Relaxed crystal structures

Ag2BaGeTe4 (I222), relaxed in r2SCAN+rVV10:
{"group": "I222", "cell": {"a": 7.522, "b": 7.813, "c": 8.705}, "sites": [["Ag", "4i", 0, 0, 0.3279], ["Ba", "2b", 0.5, 0, 0], ["Ge", "2d", 0, 0.5, 0], ["Te", "8k", 0.1994, 0.3043, 0.1677]]}

BaAg2Ge2 (I4/mmm), relaxed in r2SCAN+rVV10:
{"group": "I4/mmm", "cell": {"a": 4.599, "c": 10.676}, "sites": [["Ba", "2a", 0, 0, 0], ["Ag", "4d", 0, 0.5, 0.25], ["Ge", "4e", 0, 0, 0.383]]}

BaAg5 (P6/mmm), relaxed in r2SCAN+rVV10:
{"group": "P6/mmm", "cell": {"a": 5.793, "c": 4.57}, "sites": [["Ba", "1a", 0, 0, 0], ["Ag", "2c", "1/3", "2/3", 0], ["Ag", "3g", 0.5, 0, 0.5]]}

Ag2Te (P21/c), relaxed in r2SCAN+rVV10:
{"group": "P2_1/c", "cell": {"a": 8.239, "b": 4.444, "c": 9.037, "beta": 125.35}, "sites": [["Ag", "4e", 0.0317, 0.1231, 0.3741], ["Ag", "4e", 0.3323, 0.8551, 0.9873], ["Te", "4e", 0.2743, 0.1454, 0.2411]]}

Ag8Ge (I4/mmm), relaxed in r2SCAN+rVV10:
{"group": "I4/mmm", "cell": {"a": 8.689, "c": 4.047}, "sites": [["Ge", "2a", 0, 0, 0], ["Ag", "8h", 0.3338, 0.3338, 0], ["Ag", "8i", 0.3336, 0, 0]]}

Ba2Ag17 (R-3m), relaxed in r2SCAN+rVV10:
{"group": "R-3m", "cell": {"a": 9.712, "c": 14.092}, "sites": [["Ba", "6c", 0, 0, 0.3415], ["Ag", "6c", 0, 0, 0.0975], ["Ag", "9d", 0.5, 0, 0.5], ["Ag", "18f", 0.2937, 0, 0], ["Ag", "18h", 0.5014, 0.4986, 0.1547]]}

Ag6Ge (P63/m), relaxed in r2SCAN+rVV10:
{"group": "P6_3/m", "cell": {"a": 7.651, "c": 4.686}, "sites": [["Ge", "2c", "1/3", "2/3", 0.25], ["Ag", "6h", 0.761, 0.8139, 0.25], ["Ag", "6h", 0.904, 0.5196, 0.25]]}

Ag6Te (P4/mmm), relaxed in r2SCAN+rVV10:
{"group": "P4/mmm", "cell": {"a": 4.166, "c": 8.027}, "sites": [["Ag", "1a", 0, 0, 0], ["Ag", "1c", 0.5, 0.5, 0], ["Ag", "4i", 0, 0.5, 0.2465], ["Te", "1b", 0, 0, 0.5]]}

Ag17Te2 (P-3), no spin, relaxed in r2SCAN+rVV10:
{"group": "P-3", "cell": {"a": 4.974, "c": 17.293}, "sites": [["Ag", "1a", 0, 0, 0], ["Ag", "2d", "1/3", "2/3", 0.0013], ["Ag", "6g", 0.3339, 0.0022, 0.1369], ["Ag", "6g", 0.6708, 0.0019, 0.2729], ["Te", "2d", "1/3", "2/3", 0.4138], ["Ag", "2d", "2/3", "1/3", 0.4113]]}

Ag9Te (P3), no spin, relaxed in r2SCAN+rVV10:
{"group": "P3", "cell": {"a": 4.964, "c": 18.013}, "sites": [["Ag", "1a", 0, 0, 0], ["Ag", "1b", "1/3", "2/3", -0.0011], ["Ag", "1c", "2/3", "1/3", 0.998], ["Ag", "3d", 0.335, -0.0002, 0.13], ["Ag", "3d", 0.6672, 0.9984, 0.8675], ["Ag", "3d", 0.6661, -0.0012, 0.261], ["Ag", "3d", 0.3283, 0.996, 0.7368], ["Te", "1b", "1/3", "2/3", 0.4435], ["Te", "1c", "2/3", "1/3", 0.6058], ["Ag", "1c", "2/3", "1/3", 0.3924], ["Ag", "1b", "1/3", "2/3", 0.6014], ["Ag", "1a", 0, 0, 0.3925]]}

Ag17Te2 (P-1), relaxed in r2SCAN+rVV10:
{"group": "P-1", "cell": {"a": 4.973, "b": 4.971, "c": 17.349, "alpha": 87.4, "beta": 95.28, "gamma": 119.86}, "sites": [["Ag", "1a", 0, 0, 0], ["Ag", "2i", 0.3326, 0.6674, -0.0001], ["Ag", "2i", 0.3777, 0.0007, 0.1375], ["Ag", "2i", 0.7104, 0.6663, 0.1355], ["Ag", "2i", 0.0457, 0.3337, 0.1372], ["Ag", "2i", 0.7541, 0.0011, 0.2725], ["Ag", "2i", 0.0917, 0.6685, 0.2728], ["Ag", "2i", 0.4203, 0.3298, 0.2731], ["Te", "2i", 0.7992, 0.6658, 0.4134], ["Ag", "2i", 0.1315, 0.3313, 0.4119]]}

Ag17Te2 (P-1), no spin, relaxed in r2SCAN+rVV10:
{"group": "P-1", "cell": {"a": 4.958, "b": 4.954, "c": 17.079, "alpha": 91.43, "beta": 91.65, "gamma": 119.23}, "sites": [["Ag", "1a", 0, 0, 0], ["Ag", "2i", 0.3333, 0.6678, -0.0003], ["Ag", "2i", 0.361, 0.0289, 0.1395], ["Ag", "2i", 0.6947, 0.6943, 0.1373], ["Ag", "2i", 0.0306, 0.3631, 0.1387], ["Ag", "2i", 0.7241, 0.0592, 0.2753], ["Ag", "2i", 0.0601, 0.7245, 0.2768], ["Ag", "2i", 0.3858, 0.3843, 0.277], ["Te", "2i", 0.7384, 0.7389, 0.4164], ["Ag", "2i", 0.0725, 0.4063, 0.4224]]}

Ag17Te2 (P-1), relaxed in r2SCAN+rVV10:
{"group": "P-1", "cell": {"a": 4.957, "b": 4.954, "c": 17.083, "alpha": 91.47, "beta": 91.62, "gamma": 119.23}, "sites": [["Ag", "1a", 0, 0, 0], ["Ag", "2i", 0.3332, 0.6678, -0.0002], ["Ag", "2i", 0.3611, 0.0292, 0.1395], ["Ag", "2i", 0.6946, 0.6945, 0.1372], ["Ag", "2i", 0.0304, 0.3632, 0.1387], ["Ag", "2i", 0.7239, 0.0594, 0.2753], ["Ag", "2i", 0.06, 0.7252, 0.2767], ["Ag", "2i", 0.3861, 0.3851, 0.277], ["Te", "2i", 0.7383, 0.7393, 0.4163], ["Ag", "2i", 0.0727, 0.4065, 0.4221]]}
